Relaxed surfaces of InPd7 (Fm-3m)

Miller indices refer to the conventional cell with roughly a = 7.9 Å. A slab's termination, or an adsorbate's site, needn't be the most stable one. Unless it was free, the lattice is the bulk crystal's, which may come from another functional.

A (111) slab (2 In and 14 Pd atoms), relaxed in RPBE with the first 8 atoms held:
16
Lattice="5.6914 0 0 -2.8457 4.9289 0 0 0 21.3105" pbc="T T F"
Pd 1.423 0.821 5.936
Pd 4.269 0.821 5.936
Pd 2.846 3.286 5.936
Pd 0 3.286 5.961
In 0 0 8.244
Pd 2.846 0 8.244
Pd -1.423 2.464 8.244
Pd 1.423 2.464 8.244
Pd 2.846 1.643 10.544
Pd 0 1.658 10.564
Pd -1.41 4.1 10.564
Pd 1.41 4.1 10.564
Pd 1.426 0.823 12.845
Pd 4.266 0.823 12.845
Pd 2.846 3.283 12.845
In 0 3.286 13.021

A (111) slab with H added as an adsorbate (1 H, 2 In and 14 Pd atoms), relaxed in RPBE with the first 8 atoms held:
17
Lattice="5.6914 0 0 -2.8457 4.9289 0 0 0 21.3105" pbc="T T F"
Pd 1.423 0.821 5.936
Pd 4.269 0.821 5.936
Pd 2.846 3.286 5.936
Pd 0 3.286 5.961
In 0 0 8.244
Pd 2.846 0 8.244
Pd -1.423 2.464 8.244
Pd 1.423 2.464 8.244
Pd 2.846 1.643 10.562
Pd 0 1.653 10.561
Pd -1.414 4.102 10.561
Pd 1.414 4.102 10.561
Pd 1.435 0.829 12.873
Pd 4.256 0.829 12.873
Pd 2.846 3.272 12.873
In 0 3.286 12.993
H 0 0 13.619

A (111) slab with H added as an adsorbate (1 H, 2 In and 14 Pd atoms), relaxed in RPBE with the first 8 atoms held:
17
Lattice="5.6914 0 0 -2.8457 4.9289 0 0 0 21.3105" pbc="T T F"
Pd 1.423 0.821 5.936
Pd 4.269 0.821 5.936
Pd 2.846 3.286 5.936
Pd 0 3.286 5.961
In 0 0 8.244
Pd 2.846 0 8.244
Pd -1.423 2.464 8.244
Pd 1.423 2.464 8.244
Pd 2.846 1.643 10.541
Pd 0 1.65 10.567
Pd -1.416 4.104 10.567
Pd 1.416 4.104 10.567
Pd 1.416 0.817 12.89
Pd 4.276 0.817 12.89
Pd 2.846 3.294 12.89
In 0 3.286 12.992
H 2.846 1.643 13.65

A (111) slab with H added as an adsorbate (1 H, 2 In and 14 Pd atoms), relaxed in RPBE with the first 8 atoms held:
17
Lattice="5.6914 0 0 -2.8457 4.9289 0 0 0 21.3105" pbc="T T F"
In 0 3.286 5.807
Pd 1.425 0.823 5.948
Pd 4.266 0.823 5.948
Pd 2.846 3.283 5.948
Pd 0 1.643 8.244
Pd 2.846 1.643 8.244
Pd -1.423 4.107 8.244
Pd 1.423 4.107 8.244
In 0 0 10.613
Pd 2.846 0.004 10.558
Pd 1.426 2.463 10.558
Pd 4.265 2.463 10.558
Pd 1.43 0.826 12.897
Pd 4.261 0.826 12.897
Pd 0 3.286 12.871
Pd 2.846 3.278 12.897
H 0 3.286 14.418
